Relaxed surfaces of PdLiAl2 (Fm-3m)

Miller indices refer to the conventional cell with roughly a = 6.0 Å. A slab's termination, or an adsorbate's site, needn't be the most stable one. Unless it was free, the lattice is the bulk crystal's, which may come from another functional.

A (110) slab (14 Al, 7 Li and 7 Pd atoms), relaxed in r2SCAN:
28
Lattice="4.2868 0 0 0 6.0625 0 0 0 27.1404" pbc="T T F"
Li 0 3.031 6.05
Pd 0 0 7.232
Al 2.143 1.543 7.172
Al 2.143 4.519 7.172
Al 0 1.592 9.157
Al 0 4.471 9.157
Li 2.143 0 9.314
Pd 2.143 3.031 9.423
Pd 0 0 11.411
Al 2.143 1.492 11.446
Li 0 3.031 11.38
Al 2.143 4.57 11.446
Li 2.143 0 13.57
Al 0 1.513 13.57
Pd 2.143 3.031 13.57
Al 0 4.549 13.57
Pd 0 0 15.73
Al 2.143 1.492 15.695
Al 2.143 4.57 15.695
Li 0 3.031 15.761
Pd 2.143 3.031 17.717
Li 2.143 0 17.827
Al 0 1.592 17.984
Al 0 4.471 17.984
Pd 0 0 19.909
Al 2.143 1.543 19.968
Al 2.143 4.519 19.968
Li 0 3.031 21.09

A (111) slab (16 Al, 8 Li and 8 Pd atoms), relaxed in r2SCAN:
32
Lattice="4.2868 0 0 0 7.425 0 0 0 28.2807" pbc="T T F"
Li 0 2.494 7.008
Al 0 5.036 8.145
Al 2.143 1.167 8.168
Pd 2.143 3.692 8.857
Pd 0 0.037 8.993
Al 2.143 6.177 9.601
Al 0 2.495 9.742
Li 2.143 1.209 10.709
Li 0 4.999 10.703
Al 0 0.015 11.546
Al 2.143 3.719 11.456
Pd 0 2.501 12.404
Pd 2.143 6.178 12.402
Al 2.143 1.237 13.273
Al 0 4.962 13.267
Li 2.143 3.714 14.101
Li 0 7.423 14.18
Al 0 2.476 15.008
Al 2.143 6.175 15.014
Pd 2.143 1.211 15.876
Pd 0 4.96 15.879
Al 2.143 3.697 16.735
Al 0 7.419 16.825
Li 0 2.504 17.571
Li 2.143 6.139 17.578
Al 2.143 1.217 18.539
Al 0 4.961 18.679
Pd 2.143 3.676 19.288
Pd 0 0.021 19.424
Al 0 2.545 20.113
Al 2.143 6.101 20.136
Li 2.143 1.218 21.273

A (331) slab (32 Al, 16 Li and 16 Pd atoms), relaxed in r2SCAN:
64
Lattice="8.5736 0 0 2.1434 9.3429 0 0 0 25.4066" pbc="T T F"
Li 4.284 3.024 7.02
Li 2.145 6.129 7.509
Li 6.423 6.101 7.466
Al 2.107 1.339 7.608
Al 6.461 1.335 7.605
Pd 2.138 9.258 8.019
Pd 6.431 9.341 7.963
Al 4.299 7.846 8.267
Al 8.557 7.814 8.272
Al 4.29 5.031 8.936
Al 8.565 4.986 8.892
Pd 2.173 3.491 9.182
Pd 6.394 3.481 9.198
Al 8.572 2.093 9.319
Al 4.283 1.991 9.527
Li 2.088 0.497 10.004
Li 6.479 0.496 9.997
Al 2.138 8.232 10.245
Al 6.43 8.285 10.209
Pd 4.295 6.904 10.783
Pd 8.56 6.901 10.799
Al 2.138 5.432 10.868
Al 6.433 5.434 10.868
Li 4.288 3.931 11.309
Li 8.57 3.902 11.268
Al 2.143 2.482 11.622
Al 6.428 2.476 11.643
Pd 4.283 1.026 12.003
Pd 8.576 1.034 11.972
Al 4.28 8.934 12.341
Al 8.581 8.955 12.346
Li 2.138 7.359 12.719
Li 6.435 7.393 12.688
Al 4.294 5.818 13.065
Al 8.567 5.797 13.061
Pd 2.148 4.383 13.404
Pd 6.428 4.375 13.435
Al 4.288 2.927 13.784
Al 8.575 2.933 13.764
Li 2.142 1.478 14.097
Li 6.434 1.507 14.139
Al 2.141 9.318 14.538
Al 6.436 9.32 14.538
Pd 4.278 7.848 14.624
Pd 8.587 7.851 14.608
Al 2.144 6.467 15.197
Al 6.435 6.52 15.161
Li 4.343 4.912 15.403
Li 8.525 4.913 15.409
Al 2.148 3.418 15.88
Al 6.432 3.316 16.087
Pd 4.257 1.918 16.225
Pd 8.61 1.928 16.209
Al 2.14 0.379 16.471
Al 6.438 0.423 16.515
Al 4.274 6.906 17.139
Al 8.59 6.937 17.135
Pd 2.143 5.41 17.444
Pd 6.435 5.494 17.388
Al 4.323 4.07 17.799
Al 8.543 4.074 17.801
Li 6.429 8.623 17.898
Li 2.151 8.651 17.941
Li 2.146 2.385 18.386

A (221) slab (22 Al, 11 Li and 11 Pd atoms), relaxed in r2SCAN:
44
Lattice="4.2868 0 0 0 12.8604 0 0 0 25.3945" pbc="T T F"
Al 2.143 1.352 7.318
Li 2.143 6.491 7.479
Li 0 9.634 7.653
Pd 0 12.812 7.807
Al 2.143 11.425 8.207
Al 0 4.891 8.257
Pd 2.143 3.559 8.754
Al 0 2.166 9.022
Al 2.143 8.679 9.182
Pd 0 7.197 9.534
Li 2.143 0.722 9.777
Al 2.143 5.75 10.119
Al 0 12.066 10.148
Li 0 4.227 10.744
Pd 2.143 10.759 10.804
Al 0 9.304 11.046
Al 2.143 2.85 11.209
Pd 0 1.453 11.743
Li 2.143 7.872 11.666
Al 0 6.44 12.094
Al 2.143 0.058 12.196
Pd 2.143 5.001 12.697
Li 0 11.432 12.697
Al 2.143 9.945 13.198
Al 0 3.563 13.3
Li 2.143 2.13 13.729
Pd 0 8.55 13.651
Al 2.143 7.153 14.186
Al 0 0.698 14.348
Pd 2.143 12.104 14.59
Li 0 5.775 14.651
Al 0 10.797 15.247
Al 2.143 4.253 15.275
Li 2.143 9.28 15.617
Pd 0 2.806 15.861
Al 2.143 1.324 16.213
Al 0 7.836 16.372
Pd 2.143 6.443 16.64
Al 0 5.111 17.138
Al 2.143 11.438 17.187
Pd 0 10.051 17.588
Li 0 0.368 17.742
Li 2.143 3.512 17.916
Al 2.143 8.65 18.076
